Relaxed crystal structures

RuSi2 (Cmce), relaxed in r2SCAN+rVV10:
{"group": "Cmce", "cell": {"a": 10.113, "b": 8.061, "c": 8.16}, "sites": [["Ru", "8d", 0.2146, 0, 0], ["Ru", "8f", 0, 0.1883, 0.1827], ["Si", "16g", 0.1269, 0.0511, 0.7246], ["Si", "16g", 0.1278, 0.2226, 0.4437]]}

KSi (I41/acd), relaxed in r2SCAN+rVV10:
{"group": "I4_1/acd", "origin": 2, "cell": {"a": 10.489, "c": 17.085}, "sites": [["K", "16e", 0.3561, 0, 0.25], ["K", "16f", 0.3791, 0.6291, 0.125], ["Si", "32g", 0.0617, 0.1521, 0.9245]]}

CsSi (I41/acd), relaxed in r2SCAN+rVV10:
{"group": "I4_1/acd", "origin": 2, "cell": {"a": 11.282, "c": 18.369}, "sites": [["Cs", "16e", 0.3572, 0, 0.25], ["Cs", "16f", 0.381, 0.631, 0.125], ["Si", "32g", 0.0565, 0.1589, 0.9212]]}

Cs3LiSi4 (P63mc), relaxed in r2SCAN:
{"group": "P6_3mc", "cell": {"a": 10.558, "c": 6.504}, "sites": [["Cs", "6c", 0.1687, 0.8313, 0.58], ["Li", "2b", "1/3", "2/3", 0.7704], ["Si", "2b", "1/3", "2/3", 0.3726], ["Si", "6c", 0.4126, 0.5874, 0.0898]]}

CsNaSi2 (I41/acd), relaxed in r2SCAN+rVV10:
{"group": "I4_1/acd", "origin": 2, "cell": {"a": 9.461, "c": 25.75}, "sites": [["Cs", "16e", 0.3769, 0, 0.25], ["Na", "16f", 0.3402, 0.5902, 0.125], ["Si", "32g", 0.0485, 0.1344, 0.9092]]}

CsSi (C2/c), relaxed in r2SCAN+rVV10:
{"group": "C2/c", "cell": {"a": 14.361, "b": 7.242, "c": 13.113, "beta": 115.97}, "sites": [["Cs", "8f", 0.3555, 0.6604, 0.3494], ["Cs", "8f", 0.6414, 0.9153, 0.4683], ["Si", "8f", 0.4387, 0.1853, 0.2915], ["Si", "8f", 0.5731, 0.4151, 0.3438]]}

CsSi (I41/a), relaxed in r2SCAN+rVV10:
{"group": "I4_1/a", "origin": 1, "cell": {"a": 13.974, "c": 6.918}, "sites": [["Cs", "16f", 0.0808, 0.1871, 0.3704], ["Si", "16f", 0.0402, 0.0775, 0.88]]}

CsRbSi2 (C2/c), relaxed in r2SCAN+rVV10:
{"group": "C2/c", "cell": {"a": 14.167, "b": 7.115, "c": 12.945, "beta": 117.33}, "sites": [["Cs", "8f", 0.3557, 0.6758, 0.3534], ["Rb", "8f", 0.6404, 0.9144, 0.4609], ["Si", "8f", 0.4422, 0.1971, 0.2979], ["Si", "8f", 0.5787, 0.43, 0.3435]]}
